Relaxed structures from a DFT study of Ni on Pt's site in free-standing monolayer 1T-PtSe2

They can include metastable forms and reference structures, such as a clean host or a free molecule. Learned potentials proposed many of the starting structures, and made any amorphous part.

A slab (NiPt24Se50, charge +2), relaxed in r2SCAN+rVV10:
75
Lattice="18.4222 0 0 -9.2111 15.9541 0 0 0 19" pbc="T T F"
Se 1.759 1.011 8.206
Se 16.668 1.014 8.213
Se 5.516 1.055 8.179
Se 9.221 1.059 8.186
Se 12.921 1.059 8.184
Se 0.006 4.233 8.172
Se 3.678 4.23 8.186
Se 7.369 4.248 8.193
Se 14.755 4.237 8.183
Se 11.061 4.251 8.19
Se -1.833 7.433 8.171
Se 1.85 7.432 8.171
Se 5.532 7.444 8.188
Se 12.905 7.442 8.186
Se 9.217 7.451 8.193
Se -3.682 10.633 8.161
Se 0.008 10.632 8.162
Se 3.7 10.637 8.171
Se 7.387 10.656 8.187
Se 11.056 10.652 8.179
Se -5.533 13.832 8.152
Se -1.837 13.827 8.161
Se 1.859 13.827 8.171
Se 5.549 13.834 8.173
Se 9.216 13.927 8.207
Ni -0.002 0.002 9.502
Pt 14.773 0.002 9.51
Pt -1.826 3.161 9.509
Pt 1.827 3.155 9.508
Pt 5.521 3.177 9.519
Pt 9.214 3.187 9.52
Pt 12.905 3.187 9.516
Pt -3.674 6.371 9.509
Pt 0.006 6.367 9.5
Pt 3.684 6.367 9.507
Pt 7.371 6.382 9.521
Pt 11.059 6.383 9.52
Pt -5.525 9.58 9.503
Pt -1.84 9.57 9.489
Pt 1.849 9.569 9.491
Pt 5.539 9.582 9.508
Pt 9.221 9.585 9.519
Pt -7.382 12.797 9.495
Pt -3.692 12.769 9.481
Pt 0.004 12.764 9.49
Pt 3.701 12.767 9.5
Pt 7.393 12.796 9.51
Pt -5.561 15.95 9.494
Pt -1.847 15.95 9.503
Pt 1.858 15.952 9.509
Se -0.006 2.029 10.801
Se 3.67 2.112 10.843
Se 7.365 2.119 10.844
Se 11.059 2.124 10.844
Se 14.746 2.124 10.845
Se -1.834 5.3 10.833
Se 1.837 5.295 10.832
Se 5.523 5.311 10.844
Se 9.213 5.318 10.848
Se 12.901 5.316 10.844
Se -3.683 8.51 10.826
Se 0.001 8.505 10.82
Se 3.687 8.507 10.825
Se 7.374 8.517 10.844
Se 11.059 8.517 10.844
Se -5.539 11.721 10.82
Se -1.851 11.705 10.814
Se 1.846 11.701 10.82
Se 5.545 11.716 10.833
Se 9.218 11.721 10.844
Se -7.461 14.945 10.79
Se -3.709 14.892 10.82
Se 0 14.89 10.826
Se 3.705 14.894 10.834
Se 7.452 14.945 10.802

A slab (NiPt24Se50, charge +2, net moment 2 μB), relaxed in r2SCAN+rVV10:
75
Lattice="18.4222 0 0 -9.2111 15.9541 0 0 0 19" pbc="T T F"
Se 1.75 1.017 8.208
Se 16.667 1.013 8.206
Se 5.5 1.061 8.18
Se 9.211 1.062 8.181
Se 12.919 1.059 8.179
Se 0.001 4.24 8.16
Se 3.672 4.238 8.178
Se 7.365 4.249 8.191
Se 11.06 4.25 8.191
Se 14.752 4.237 8.178
Se -1.843 7.439 8.161
Se 1.844 7.439 8.161
Se 5.528 7.445 8.18
Se 12.897 7.446 8.181
Se 9.213 7.451 8.19
Se -3.693 10.642 8.159
Se -0.001 10.637 8.155
Se 3.691 10.639 8.162
Se 7.378 10.654 8.18
Se 11.045 10.659 8.18
Se -5.549 13.84 8.163
Se -1.852 13.833 8.159
Se 1.849 13.831 8.161
Se 5.542 13.833 8.164
Se 9.207 13.928 8.21
Pt 3.642 0.004 9.504
Pt 7.355 0.001 9.5
Pt 11.065 0 9.501
Ni 18.419 0 9.504
Pt -1.821 3.16 9.498
Pt 1.824 3.163 9.501
Pt 5.516 3.185 9.516
Pt 9.213 3.187 9.519
Pt 12.909 3.183 9.515
Pt -3.678 6.372 9.5
Pt 0.001 6.372 9.486
Pt 3.68 6.373 9.5
Pt 7.369 6.382 9.517
Pt 11.058 6.382 9.518
Pt -5.532 9.584 9.5
Pt -1.846 9.574 9.482
Pt 1.843 9.573 9.484
Pt 5.532 9.581 9.501
Pt 9.212 9.584 9.516
Pt -3.699 12.773 9.485
Pt -0.003 12.768 9.481
Pt 3.694 12.768 9.489
Pt 7.386 12.792 9.504
Pt 11.031 12.796 9.505
Pt 5.565 15.952 9.501
Se 0.001 2.028 10.795
Se 3.668 2.122 10.843
Se 7.363 2.123 10.841
Se 11.062 2.122 10.841
Se 14.758 2.117 10.84
Se -1.832 5.298 10.822
Se 1.834 5.301 10.823
Se 5.521 5.316 10.84
Se 9.213 5.317 10.845
Se 12.905 5.314 10.84
Se -3.685 8.509 10.819
Se -0.003 8.505 10.811
Se 3.683 8.51 10.82
Se 7.368 8.515 10.84
Se 11.056 8.516 10.84
Se -5.542 11.718 10.823
Se -1.851 11.706 10.81
Se 1.843 11.704 10.812
Se 5.538 11.715 10.824
Se 9.209 11.715 10.844
Se -7.46 14.942 10.799
Se -3.71 14.897 10.822
Se -0.002 14.892 10.819
Se 3.707 14.893 10.823
Se 7.455 14.938 10.798

A slab (NiPt24Se50, charge +1, net moment 1 μB), relaxed in r2SCAN+rVV10:
75
Lattice="18.4222 0 0 -9.2111 15.9541 0 0 0 19" pbc="T T F"
Se 1.753 1.019 8.213
Se 16.663 1.017 8.205
Se 5.502 1.062 8.182
Se 9.208 1.063 8.18
Se 12.914 1.061 8.175
Se 0 4.244 8.163
Se 3.669 4.242 8.178
Se 14.75 4.242 8.175
Se 7.361 4.253 8.184
Se 11.056 4.254 8.183
Se -1.844 7.443 8.166
Se 1.84 7.443 8.166
Se 5.523 7.448 8.179
Se 12.895 7.449 8.18
Se 9.209 7.453 8.184
Se -3.693 10.643 8.17
Se -0.003 10.639 8.166
Se 3.686 10.64 8.167
Se 7.373 10.655 8.179
Se 11.043 10.658 8.182
Se -5.546 13.838 8.173
Se -1.852 13.832 8.171
Se 1.845 13.83 8.167
Se 5.537 13.833 8.164
Se 9.207 13.928 8.214
Ni -0.001 -0.001 9.501
Pt 3.649 0.002 9.505
Pt 7.358 0 9.501
Pt 11.064 -0.001 9.497
Pt -1.822 3.161 9.493
Pt 1.826 3.163 9.499
Pt 5.517 3.187 9.509
Pt 9.212 3.188 9.507
Pt 12.907 3.185 9.504
Pt -3.678 6.373 9.497
Pt 0.001 6.372 9.489
Pt 3.68 6.374 9.499
Pt 7.367 6.382 9.508
Pt 11.056 6.382 9.508
Pt -5.532 9.581 9.502
Pt -1.844 9.572 9.49
Pt 1.844 9.571 9.49
Pt 5.531 9.579 9.5
Pt 9.21 9.581 9.51
Pt -3.695 12.769 9.496
Pt 0 12.765 9.49
Pt 3.694 12.767 9.49
Pt 7.386 12.79 9.5
Pt 11.033 12.792 9.506
Pt 5.563 15.952 9.494
Se 0.004 2.026 10.787
Se 3.674 2.121 10.836
Se 7.367 2.124 10.831
Se 11.063 2.122 10.828
Se 14.757 2.115 10.827
Se -1.831 5.296 10.817
Se 1.838 5.298 10.82
Se 5.524 5.314 10.831
Se 9.214 5.315 10.832
Se 12.905 5.311 10.828
Se -3.683 8.504 10.818
Se 0.002 8.501 10.814
Se 3.688 8.505 10.819
Se 7.371 8.51 10.832
Se 11.055 8.511 10.832
Se -5.538 11.711 10.824
Se -1.844 11.7 10.816
Se 1.85 11.7 10.815
Se 5.542 11.71 10.82
Se 9.211 11.709 10.837
Se -7.451 14.937 10.795
Se -3.702 14.893 10.824
Se 0.004 14.891 10.818
Se 3.709 14.892 10.817
Se 7.456 14.935 10.788

A slab (NiPt24Se50), relaxed in r2SCAN+rVV10:
75
Lattice="18.4222 0 0 -9.2111 15.9541 0 0 0 19" pbc="T T F"
Se 1.76 1.017 8.217
Se 16.663 1.017 8.216
Se 5.509 1.06 8.183
Se 9.211 1.061 8.183
Se 12.914 1.06 8.181
Se 0 4.242 8.173
Se 3.672 4.24 8.182
Se 14.751 4.24 8.181
Se 7.364 4.252 8.185
Se 11.058 4.252 8.184
Se -1.842 7.441 8.174
Se 1.842 7.441 8.174
Se 5.524 7.446 8.182
Se 12.898 7.446 8.182
Se 9.211 7.45 8.184
Se -3.688 10.64 8.174
Se 0 10.637 8.173
Se 3.688 10.639 8.173
Se 7.375 10.653 8.18
Se 11.048 10.654 8.181
Se -5.538 13.833 8.173
Se -1.847 13.829 8.175
Se 1.846 13.829 8.173
Se 5.538 13.834 8.17
Se 9.212 13.922 8.216
Ni 0 0 9.501
Pt 3.652 0 9.501
Pt 7.36 0 9.501
Pt 11.063 0 9.5
Pt 14.771 0 9.499
Pt -1.826 3.163 9.501
Pt 1.826 3.163 9.501
Pt 5.519 3.186 9.506
Pt 9.211 3.189 9.506
Pt 12.904 3.186 9.505
Pt -3.68 6.374 9.5
Pt 0 6.373 9.495
Pt 3.68 6.374 9.5
Pt 7.367 6.382 9.506
Pt 11.055 6.383 9.506
Pt -5.531 9.58 9.5
Pt -1.844 9.572 9.494
Pt 1.844 9.572 9.494
Pt 5.531 9.58 9.499
Pt 9.211 9.581 9.505
Pt -7.385 12.791 9.5
Pt -3.692 12.768 9.495
Pt 0 12.765 9.494
Pt 3.692 12.768 9.493
Pt 7.385 12.791 9.498
Se 0 2.031 10.785
Se 3.673 2.121 10.83
Se 7.365 2.126 10.827
Se 11.058 2.125 10.826
Se 14.749 2.12 10.828
Se -1.836 5.301 10.819
Se 1.836 5.301 10.82
Se 5.523 5.315 10.827
Se 9.211 5.318 10.827
Se 12.9 5.315 10.826
Se -3.687 8.508 10.817
Se 0 8.504 10.816
Se 3.687 8.508 10.817
Se 7.37 8.514 10.825
Se 11.053 8.514 10.826
Se -5.539 11.713 10.819
Se -1.846 11.702 10.816
Se 1.847 11.703 10.815
Se 5.54 11.713 10.817
Se 9.211 11.713 10.828
Se -7.452 14.938 10.785
Se -3.702 14.895 10.82
Se 0.001 14.893 10.818
Se 3.703 14.895 10.817
Se 7.451 14.938 10.783

A slab (NiPt24Se50, net moment 2 μB), relaxed in r2SCAN+rVV10:
75
Lattice="18.4222 0 0 -9.2111 15.9541 0 0 0 19" pbc="T T F"
Se 16.47 1.129 8.019
Se 12.891 1.06 8.146
Se 0.015 4.242 8.147
Se 14.738 4.262 8.146
Se 5.547 13.821 8.147
Se 1.76 0.999 8.239
Se 5.487 1.057 8.203
Se 9.206 1.061 8.18
Se 3.678 4.24 8.186
Se 7.36 4.249 8.191
Se 11.047 4.258 8.172
Se -1.843 7.447 8.168
Se 1.846 7.443 8.168
Se 5.528 7.445 8.183
Se 9.212 7.456 8.191
Se 12.895 7.452 8.18
Se -0.004 10.639 8.172
Se 3.689 10.635 8.168
Se 7.379 10.649 8.186
Se -3.694 10.651 8.19
Se 11.039 10.673 8.203
Se -5.549 13.839 8.221
Se -1.86 13.828 8.19
Se 1.841 13.828 8.168
Se 9.227 13.93 8.24
Pt 14.776 0.008 9.44
Pt 16.592 3.156 9.439
Ni 0.002 -0.001 9.498
Pt 7.357 0.003 9.51
Pt 1.826 3.163 9.498
Pt 5.515 3.187 9.52
Pt 9.212 3.188 9.504
Pt 12.906 3.185 9.472
Pt -3.677 6.374 9.493
Pt 0.003 6.37 9.48
Pt 3.68 6.375 9.5
Pt 7.368 6.382 9.509
Pt 11.056 6.382 9.505
Pt -1.845 9.573 9.498
Pt 1.843 9.572 9.491
Pt 5.531 9.579 9.5
Pt 9.208 9.584 9.52
Pt 12.888 9.582 9.51
Pt -3.695 12.77 9.53
Pt -0.001 12.766 9.498
Pt 3.697 12.767 9.48
Pt 7.386 12.791 9.499
Pt 1.854 15.952 9.493
Pt -7.382 12.799 9.562
Pt -5.566 15.947 9.561
Se -0.015 2.022 10.757
Se 7.369 2.127 10.834
Se 11.07 2.126 10.812
Se 14.759 2.115 10.781
Se -1.828 5.282 10.799
Se 1.832 5.304 10.813
Se 5.522 5.32 10.832
Se 9.214 5.316 10.829
Se 12.905 5.304 10.812
Se -3.684 8.504 10.823
Se 0 8.499 10.81
Se 3.683 8.51 10.817
Se 7.365 8.512 10.832
Se 11.054 8.508 10.834
Se -1.837 11.697 10.83
Se 1.852 11.706 10.81
Se 5.534 11.715 10.813
Se 0.005 14.894 10.822
Se 3.724 14.897 10.798
Se 7.453 14.955 10.758
Se 3.664 2.134 10.852
Se -5.528 11.693 10.856
Se 9.195 11.713 10.853
Se -3.681 14.896 10.856
Se -7.261 14.828 10.981

A slab (NiPt24Se50), relaxed in HSE06:
75
Lattice="18.4601 0 0 -9.23 15.9869 0 0 0 19" pbc="T T F"
Se 1.764 1.019 8.235
Se 16.696 1.019 8.233
Se 5.52 1.061 8.203
Se 9.23 1.063 8.204
Se 12.941 1.061 8.203
Se 3.679 4.249 8.202
Se 14.781 4.249 8.202
Se 0 4.251 8.194
Se 7.38 4.26 8.205
Se 11.08 4.261 8.205
Se -1.845 7.456 8.196
Se 1.845 7.456 8.196
Se 5.536 7.462 8.204
Se 9.23 7.465 8.205
Se 12.924 7.462 8.204
Se -3.696 10.661 8.196
Se 0 10.658 8.195
Se 3.695 10.661 8.196
Se 7.39 10.675 8.202
Se 11.07 10.676 8.203
Se -5.549 13.862 8.194
Se -1.85 13.857 8.196
Se 1.851 13.857 8.196
Se 5.549 13.861 8.194
Se 9.23 13.951 8.235
Ni 0 0 9.5
Pt 3.66 0 9.5
Pt 7.375 0 9.5
Pt 11.085 0 9.5
Pt 14.801 0 9.5
Pt -1.83 3.169 9.499
Pt 1.83 3.169 9.5
Pt 5.53 3.193 9.504
Pt 9.23 3.196 9.504
Pt 12.93 3.193 9.504
Pt -3.687 6.387 9.5
Pt 0 6.386 9.495
Pt 3.687 6.387 9.499
Pt 7.383 6.395 9.505
Pt 11.078 6.395 9.505
Pt -5.543 9.6 9.5
Pt -1.848 9.592 9.495
Pt 1.847 9.592 9.495
Pt 5.543 9.6 9.5
Pt 9.23 9.601 9.505
Pt -7.4 12.818 9.5
Pt -3.7 12.794 9.496
Pt 0 12.791 9.495
Pt 3.7 12.794 9.496
Pt 7.4 12.817 9.5
Se 0 2.037 10.766
Se 3.681 2.125 10.806
Se 7.38 2.13 10.804
Se 11.081 2.13 10.804
Se 14.78 2.125 10.805
Se -1.841 5.311 10.797
Se 1.84 5.311 10.797
Se 5.534 5.326 10.804
Se 9.23 5.329 10.805
Se 12.926 5.326 10.804
Se -3.695 8.525 10.795
Se 0 8.522 10.795
Se 3.695 8.525 10.796
Se 7.385 8.531 10.804
Se 11.075 8.531 10.804
Se -5.551 11.737 10.797
Se -1.85 11.726 10.795
Se 1.85 11.726 10.795
Se 5.552 11.737 10.797
Se 9.23 11.736 10.806
Se -3.71 14.925 10.798
Se 0 14.924 10.796
Se 3.711 14.926 10.797
Se -7.466 14.969 10.766
Se 7.466 14.968 10.765

A slab (NiPt24Se50, net moment 2 μB), relaxed in HSE06:
75
Lattice="18.4601 0 0 -9.23 15.9869 0 0 0 19" pbc="T T F"
Se 16.474 1.148 8.026
Se 5.504 1.059 8.218
Se 9.225 1.063 8.198
Se 12.912 1.065 8.164
Se 3.684 4.246 8.206
Se 0.012 4.25 8.17
Se 7.373 4.259 8.208
Se 11.066 4.269 8.187
Se 14.764 4.273 8.164
Se -1.847 7.461 8.189
Se 1.849 7.457 8.189
Se 5.538 7.46 8.202
Se 9.228 7.472 8.208
Se 12.921 7.466 8.198
Se -3.697 10.67 8.21
Se -0.002 10.659 8.194
Se 3.697 10.657 8.189
Se 7.395 10.672 8.205
Se 11.065 10.69 8.218
Se -5.549 13.861 8.24
Se -1.859 13.854 8.21
Se 1.845 13.856 8.188
Se 5.556 13.852 8.169
Se 1.778 1.002 8.259
Se 9.253 13.947 8.26
Pt 14.792 0.013 9.439
Pt 16.614 3.171 9.439
Pt 7.375 0.001 9.506
Pt 11.085 -0.001 9.49
Ni 18.457 0.002 9.496
Pt 1.829 3.168 9.499
Pt 5.526 3.193 9.516
Pt 9.229 3.196 9.499
Pt 12.925 3.196 9.468
Pt -3.687 6.388 9.491
Pt 0.002 6.383 9.481
Pt 3.687 6.387 9.498
Pt 7.381 6.396 9.506
Pt 11.076 6.396 9.499
Pt -5.543 9.599 9.506
Pt -1.846 9.591 9.498
Pt 1.849 9.591 9.49
Pt 5.543 9.6 9.497
Pt 9.228 9.604 9.515
Pt -3.695 12.791 9.529
Pt 0.002 12.79 9.497
Pt 3.704 12.794 9.48
Pt 7.402 12.818 9.497
Pt -7.384 12.816 9.558
Pt -5.562 15.973 9.558
Se -0.023 2.042 10.739
Se 7.451 14.984 10.738
Se 3.675 2.135 10.827
Se 7.385 2.131 10.808
Se 11.089 2.133 10.787
Se 14.78 2.125 10.757
Se -1.835 5.297 10.779
Se 1.836 5.314 10.791
Se 5.533 5.33 10.807
Se 9.232 5.328 10.803
Se 12.927 5.317 10.787
Se -3.691 8.521 10.799
Se 0.002 8.515 10.788
Se 3.693 8.526 10.793
Se 7.381 8.53 10.807
Se 11.077 8.526 10.808
Se -5.533 11.714 10.833
Se -1.835 11.718 10.81
Se 1.858 11.728 10.788
Se 5.547 11.74 10.789
Se 9.218 11.736 10.826
Se -3.682 14.922 10.833
Se 0.006 14.923 10.798
Se 3.726 14.927 10.778
Se -7.239 14.837 10.974

A slab (NiPt24Se50, charge -1, net moment 1 μB), relaxed in r2SCAN+rVV10:
75
Lattice="18.4222 0 0 -9.2111 15.9541 0 0 0 19" pbc="T T F"
Se 16.529 1.093 8.093
Se 1.78 0.997 8.241
Se 5.512 1.064 8.188
Se 9.209 1.071 8.177
Se 12.892 1.066 8.164
Se 0.004 4.237 8.164
Se 3.68 4.239 8.185
Se 7.362 4.255 8.195
Se 11.045 4.26 8.183
Se 14.735 4.257 8.164
Se -1.847 7.44 8.167
Se 1.847 7.437 8.165
Se 5.529 7.444 8.185
Se 12.888 7.444 8.177
Se 9.207 7.452 8.195
Se -3.69 10.639 8.181
Se 0.002 10.636 8.163
Se 3.694 10.636 8.166
Se 7.38 10.648 8.186
Se 11.046 10.649 8.188
Se -5.536 13.832 8.205
Se -1.847 13.831 8.181
Se 1.845 13.834 8.168
Se 5.545 13.832 8.164
Se 9.237 13.915 8.241
Ni 0 0 9.499
Pt 7.366 -0.001 9.507
Pt 11.057 0.002 9.496
Pt 14.761 0.007 9.472
Pt 1.825 3.161 9.5
Pt 5.517 3.185 9.518
Pt 9.208 3.191 9.511
Pt 12.898 3.19 9.491
Pt 16.586 3.168 9.472
Pt -3.684 6.378 9.496
Pt 0 6.37 9.484
Pt 3.68 6.373 9.501
Pt 7.366 6.384 9.516
Pt 11.052 6.384 9.511
Pt -5.527 9.576 9.507
Pt -1.84 9.57 9.491
Pt 1.846 9.571 9.486
Pt 5.532 9.581 9.501
Pt 9.211 9.584 9.518
Pt -7.374 12.787 9.529
Pt -3.687 12.765 9.511
Pt 0.003 12.763 9.491
Pt 3.695 12.77 9.484
Pt 7.386 12.793 9.5
Pt -5.55 15.947 9.528
Se -0.026 2.039 10.759
Se 3.667 2.122 10.836
Se 7.366 2.121 10.834
Se 11.059 2.124 10.821
Se 14.747 2.122 10.797
Se -1.834 5.305 10.813
Se 1.831 5.306 10.815
Se 5.518 5.318 10.836
Se 9.21 5.319 10.839
Se 12.902 5.316 10.821
Se -3.676 8.511 10.825
Se 0.004 8.503 10.807
Se 3.683 8.51 10.816
Se 7.365 8.517 10.836
Se 11.058 8.515 10.835
Se -5.524 11.698 10.838
Se -1.834 11.695 10.82
Se 1.85 11.7 10.807
Se 5.531 11.715 10.815
Se 9.207 11.718 10.837
Se -3.681 14.889 10.838
Se 0.003 14.883 10.825
Se 3.7 14.89 10.813
Se 7.432 14.957 10.759
Se -7.318 14.862 10.907

A slab (NiPt24Se50, charge -1, net moment 1 μB), relaxed in HSE06:
75
Lattice="18.4601 0 0 -9.23 15.9869 0 0 0 19" pbc="T T F"
Se 16.534 1.113 8.091
Se 5.528 1.069 8.208
Se 9.228 1.074 8.2
Se 12.915 1.067 8.184
Se 0.006 4.248 8.185
Se 3.691 4.25 8.207
Se 7.378 4.264 8.217
Se 11.066 4.269 8.204
Se 14.763 4.269 8.184
Se -1.851 7.456 8.188
Se 1.852 7.453 8.186
Se 5.542 7.458 8.207
Se 9.226 7.465 8.217
Se 12.914 7.459 8.2
Se -3.698 10.661 8.202
Se 0.001 10.657 8.183
Se 3.701 10.657 8.185
Se 7.395 10.665 8.207
Se 11.068 10.665 8.208
Se -5.547 13.861 8.232
Se -1.852 13.859 8.202
Se 1.848 13.862 8.188
Se 5.554 13.858 8.184
Se 1.803 1.011 8.255
Se 9.257 13.922 8.256
Ni -0.001 0.001 9.5
Pt 7.381 -0.001 9.506
Pt 11.079 0.001 9.495
Pt 14.785 0.007 9.468
Pt 1.832 3.173 9.5
Pt 5.53 3.193 9.518
Pt 9.227 3.198 9.512
Pt 12.924 3.196 9.489
Pt 16.616 3.179 9.468
Pt -3.691 6.391 9.495
Pt 0 6.385 9.482
Pt 3.688 6.387 9.5
Pt 7.381 6.397 9.517
Pt 11.074 6.397 9.512
Pt -5.539 9.596 9.506
Pt -1.844 9.59 9.49
Pt 1.849 9.59 9.484
Pt 5.542 9.6 9.5
Pt 9.23 9.602 9.518
Pt -7.386 12.807 9.532
Pt -3.694 12.79 9.512
Pt 0.003 12.789 9.49
Pt 3.701 12.794 9.482
Pt 7.398 12.814 9.499
Pt -5.555 15.98 9.532
Se -0.027 2.066 10.744
Se 7.427 14.976 10.744
Se 3.676 2.129 10.816
Se 7.382 2.125 10.813
Se 11.082 2.128 10.799
Se 14.778 2.126 10.769
Se -1.838 5.322 10.793
Se 1.835 5.321 10.794
Se 5.529 5.33 10.815
Se 9.229 5.33 10.818
Se 12.929 5.326 10.8
Se -3.684 8.528 10.802
Se 0.004 8.521 10.784
Se 3.689 8.528 10.794
Se 7.378 8.534 10.815
Se 11.081 8.531 10.813
Se -5.533 11.718 10.817
Se -1.836 11.718 10.797
Se 1.852 11.723 10.783
Se 5.54 11.737 10.793
Se 9.224 11.739 10.816
Se -3.685 14.92 10.817
Se 0.003 14.913 10.802
Se 3.702 14.917 10.792
Se -7.304 14.875 10.909

A slab (NiPt24Se50, charge -2, net moment 2 μB), relaxed in r2SCAN+rVV10:
75
Lattice="18.4222 0 0 -9.2111 15.9541 0 0 0 19" pbc="T T F"
Se 1.855 1.072 8.168
Se 5.524 1.07 8.173
Se 9.212 1.076 8.171
Se 12.9 1.069 8.176
Se 16.567 1.072 8.171
Se 0 4.239 8.183
Se 3.689 4.249 8.173
Se 14.734 4.248 8.175
Se 7.37 4.255 8.189
Se 11.053 4.255 8.19
Se -1.848 7.439 8.171
Se 1.848 7.439 8.171
Se 5.538 7.439 8.172
Se 9.211 7.444 8.19
Se 12.884 7.438 8.172
Se -3.693 10.635 8.171
Se 0 10.637 8.159
Se 3.694 10.635 8.173
Se 7.376 10.634 8.176
Se 11.046 10.635 8.175
Se -5.541 13.834 8.182
Se -1.845 13.835 8.171
Se 1.846 13.835 8.173
Se 5.541 13.835 8.185
Se 9.21 13.811 8.17
Ni -0.001 0.001 9.505
Pt 3.665 0.001 9.499
Pt 7.368 0 9.499
Pt 11.054 0 9.501
Pt 14.758 0 9.503
Pt -1.833 3.175 9.502
Pt 1.833 3.175 9.499
Pt 5.519 3.186 9.506
Pt 9.211 3.19 9.511
Pt 12.903 3.186 9.508
Pt -3.684 6.381 9.5
Pt 0 6.374 9.492
Pt 3.684 6.381 9.499
Pt 7.369 6.382 9.512
Pt 11.054 6.381 9.512
Pt -5.527 9.573 9.5
Pt -1.843 9.573 9.488
Pt 1.843 9.573 9.489
Pt 5.527 9.573 9.502
Pt 9.211 9.58 9.509
Pt -7.379 12.779 9.501
Pt -3.692 12.768 9.492
Pt 0 12.764 9.489
Pt 3.692 12.767 9.495
Pt 7.379 12.779 9.503
Se 0.001 2.145 10.833
Se 3.671 2.119 10.817
Se 7.366 2.119 10.827
Se 11.056 2.119 10.829
Se 14.752 2.119 10.82
Se -1.835 5.32 10.827
Se 1.836 5.319 10.825
Se 5.518 5.319 10.828
Se 9.211 5.317 10.841
Se 12.905 5.32 10.829
Se -3.673 8.516 10.828
Se 0 8.51 10.81
Se 3.673 8.515 10.829
Se 7.363 8.514 10.83
Se 11.06 8.515 10.829
Se -5.522 11.705 10.826
Se -1.841 11.699 10.811
Se 1.841 11.699 10.812
Se 5.523 11.705 10.828
Se 9.212 11.715 10.819
Se -7.354 14.883 10.832
Se -3.688 14.885 10.825
Se 0 14.878 10.829
Se 3.687 14.884 10.828
Se 7.355 14.882 10.835

A slab (NiPt24Se50, charge -2), relaxed in r2SCAN+rVV10:
75
Lattice="18.4222 0 0 -9.2111 15.9541 0 0 0 19" pbc="T T F"
Se 16.42 1.156 8.006
Se 12.89 1.076 8.148
Se 14.724 4.253 8.148
Se 5.504 1.061 8.207
Se 9.209 1.086 8.168
Se 0.003 4.231 8.161
Se 3.682 4.235 8.197
Se 7.352 4.257 8.209
Se 11.033 4.266 8.177
Se -1.851 7.44 8.171
Se 1.848 7.435 8.168
Se 5.528 7.444 8.194
Se 12.876 7.437 8.168
Se 9.201 7.459 8.209
Se -3.69 10.636 8.201
Se 0.002 10.635 8.168
Se 3.697 10.636 8.168
Se 7.384 10.648 8.196
Se 11.045 10.657 8.206
Se -5.533 13.831 8.234
Se -1.844 13.832 8.201
Se 1.842 13.837 8.171
Se 5.548 13.836 8.16
Se 1.774 0.975 8.272
Se 9.253 13.929 8.27
Pt 7.378 -0.001 9.521
Pt 11.045 0.002 9.495
Pt 14.755 0.016 9.453
Pt 1.818 3.15 9.505
Pt 5.512 3.181 9.535
Pt 9.204 3.194 9.516
Pt 12.891 3.193 9.481
Pt 16.574 3.168 9.453
Pt -0.002 6.364 9.482
Pt 3.678 6.37 9.508
Pt 7.362 6.386 9.529
Pt 11.048 6.387 9.516
Pt 14.732 6.387 9.495
Pt -5.52 9.566 9.52
Pt -1.838 9.567 9.501
Pt 1.848 9.569 9.489
Pt 5.533 9.584 9.508
Pt 9.212 9.591 9.535
Pt -3.681 12.762 9.533
Pt 0.007 12.762 9.501
Pt 3.698 12.774 9.481
Pt 7.392 12.804 9.504
Ni -9.195 15.945 9.51
Pt -7.369 12.789 9.557
Pt -5.548 15.941 9.558
Se -0.044 2.017 10.73
Se 7.443 14.984 10.729
Se 7.37 2.118 10.846
Se 11.056 2.122 10.814
Se 14.741 2.125 10.78
Se -1.833 5.295 10.81
Se 1.826 5.305 10.818
Se 5.513 5.318 10.849
Se 9.209 5.32 10.85
Se 12.901 5.318 10.814
Se -3.667 8.521 10.849
Se 0.009 8.495 10.809
Se 3.682 8.51 10.823
Se 7.362 8.521 10.849
Se 11.062 8.514 10.845
Se -1.825 11.69 10.838
Se 1.859 11.698 10.809
Se 5.53 11.721 10.817
Se -0.001 14.869 10.849
Se 3.709 14.894 10.81
Se 3.659 2.12 10.854
Se -5.514 11.698 10.863
Se 9.205 11.727 10.852
Se -3.676 14.881 10.863
Se -7.233 14.812 10.994

A slab (NiPt24Se50, charge -2, net moment 2 μB), relaxed in HSE06:
75
Lattice="18.4601 0 0 -9.23 15.9869 0 0 0 19" pbc="T T F"
Se 1.892 1.094 8.174
Se 5.545 1.076 8.196
Se 9.23 1.082 8.197
Se 12.916 1.076 8.197
Se 16.567 1.093 8.175
Se 0 4.249 8.206
Se 3.705 4.264 8.195
Se 7.389 4.266 8.217
Se 11.072 4.266 8.218
Se 14.755 4.264 8.197
Se -1.854 7.453 8.188
Se 1.854 7.453 8.187
Se 5.552 7.452 8.197
Se 9.23 7.455 8.218
Se 12.908 7.453 8.197
Se 7.39 10.646 8.196
Se 11.07 10.646 8.196
Se -3.703 10.655 8.187
Se 0 10.658 8.172
Se 3.703 10.655 8.187
Se 9.23 13.801 8.175
Se -5.551 13.862 8.206
Se -1.849 13.866 8.187
Se 1.849 13.866 8.187
Se 5.55 13.863 8.207
Ni -0.001 0.001 9.502
Pt 3.683 0 9.5
Pt 7.384 0 9.5
Pt 11.076 0 9.5
Pt 14.777 0 9.501
Pt -1.841 3.19 9.501
Pt 1.842 3.191 9.5
Pt 5.533 3.195 9.51
Pt 9.23 3.197 9.519
Pt 12.927 3.194 9.511
Pt -3.692 6.395 9.5
Pt 0 6.39 9.489
Pt 3.692 6.395 9.499
Pt 7.384 6.395 9.519
Pt 11.076 6.395 9.519
Pt -5.538 9.592 9.5
Pt -1.846 9.592 9.481
Pt 1.846 9.592 9.48
Pt 5.538 9.592 9.5
Pt 9.23 9.598 9.511
Pt -7.388 12.797 9.501
Pt -3.697 12.792 9.489
Pt 0 12.79 9.481
Pt 3.697 12.792 9.49
Pt 7.388 12.796 9.501
Se 3.68 2.125 10.794
Se 7.381 2.121 10.812
Se 11.079 2.121 10.813
Se 14.781 2.125 10.796
Se 0.001 2.188 10.827
Se -1.84 5.341 10.804
Se 1.841 5.341 10.804
Se 5.527 5.332 10.812
Se 9.23 5.329 10.828
Se 12.933 5.332 10.813
Se -3.678 8.535 10.803
Se 0 8.532 10.782
Se 3.679 8.534 10.802
Se 7.376 8.534 10.813
Se 11.084 8.534 10.813
Se -5.525 11.723 10.804
Se -1.841 11.721 10.782
Se 1.841 11.721 10.782
Se 5.525 11.723 10.804
Se 9.23 11.737 10.795
Se -7.336 14.893 10.827
Se -3.685 14.911 10.803
Se 0 14.905 10.802
Se 3.684 14.91 10.804
Se 7.336 14.892 10.828
